Relaxed structures: Cu(001) on SrO-ended SrTiO3(001) (cubic perovskite structure)

The metal film is strained to fit the substrate, and the learned potential PET-MAD placed it. DFT then relaxed the substrate's upper half and the film's two nearest planes, with the rest of the film rigid.

The substrate's slab alone (36 O, 12 Sr and 12 Ti atoms), relaxed in r2SCAN+rVV10:
60
Lattice="7.7941 0 0 0 7.7941 0 0 0 28.4318" pbc="T T F"
O 3.851 1.911 5.501
O 7.748 1.911 5.501
O 1.906 3.857 5.5
O 5.803 3.857 5.5
O 3.851 5.808 5.501
O 7.748 5.808 5.501
O 1.906 7.754 5.5
O 5.803 7.754 5.5
Ti 1.996 1.997 5.595
Ti 5.893 1.997 5.595
Ti 1.996 5.894 5.595
Ti 5.893 5.894 5.595
Sr 0.013 0.015 7.338
Sr 3.911 0.015 7.338
Sr 0.013 3.912 7.338
Sr 3.911 3.912 7.338
O 1.937 1.939 7.431
O 5.834 1.939 7.431
O 1.937 5.836 7.431
O 5.834 5.836 7.431
O 1.948 0 9.405
O 5.846 0 9.405
O 0 1.949 9.405
Ti 1.948 1.949 9.405
O 3.897 1.949 9.405
Ti 5.846 1.949 9.405
O 1.948 3.897 9.405
O 5.846 3.897 9.405
O 0 5.846 9.405
Ti 1.948 5.846 9.405
O 3.897 5.846 9.405
Ti 5.846 5.846 9.405
O 1.948 1.948 11.322
O 5.845 1.948 11.322
Sr 3.896 3.896 11.27
Sr 7.793 3.896 11.27
O 1.948 5.845 11.322
O 5.845 5.845 11.322
Sr 3.896 7.793 11.27
Sr 7.793 7.793 11.27
O 1.948 0 13.283
O 5.845 0 13.283
O -0.001 1.948 13.283
Ti 1.948 1.948 13.334
O 3.896 1.948 13.283
Ti 5.845 1.948 13.334
O 1.948 3.897 13.283
O 5.845 3.897 13.283
O -0.001 5.845 13.283
Ti 1.948 5.845 13.334
O 3.896 5.845 13.283
Ti 5.845 5.845 13.334
Sr 3.896 3.896 15.028
Sr 7.793 3.896 15.028
Sr 3.896 7.793 15.028
Sr 7.793 7.793 15.028
O 1.948 1.948 15.231
O 5.845 1.948 15.231
O 1.948 5.846 15.231
O 5.845 5.846 15.231

The strained film alone (36 Cu atoms), relaxed in r2SCAN+rVV10:
36
Lattice="7.7941 0 0 0 7.7941 0 0 0 28.4318" pbc="T T F"
Cu 1.789 0.07 17.683
Cu 4.387 0.07 17.683
Cu 6.985 0.07 17.683
Cu 1.789 2.668 17.683
Cu 4.387 2.668 17.683
Cu 6.985 2.668 17.683
Cu 1.789 5.266 17.683
Cu 4.387 5.266 17.683
Cu 6.985 5.266 17.683
Cu 0.49 1.369 19.336
Cu 3.088 1.369 19.336
Cu 5.686 1.369 19.336
Cu 0.49 3.967 19.336
Cu 3.088 3.967 19.336
Cu 5.686 3.967 19.336
Cu 0.49 6.565 19.336
Cu 3.088 6.565 19.336
Cu 5.686 6.565 19.336
Cu 1.79 0.07 21.052
Cu 4.388 0.07 21.052
Cu 6.986 0.07 21.052
Cu 1.79 2.668 21.052
Cu 4.388 2.668 21.052
Cu 6.986 2.668 21.052
Cu 1.79 5.266 21.052
Cu 4.388 5.266 21.052
Cu 6.986 5.266 21.052
Cu 0.491 1.369 22.832
Cu 3.089 1.369 22.832
Cu 5.687 1.369 22.832
Cu 0.491 3.967 22.832
Cu 3.089 3.967 22.832
Cu 5.687 3.967 22.832
Cu 0.491 6.565 22.832
Cu 3.089 6.565 22.832
Cu 5.687 6.565 22.832
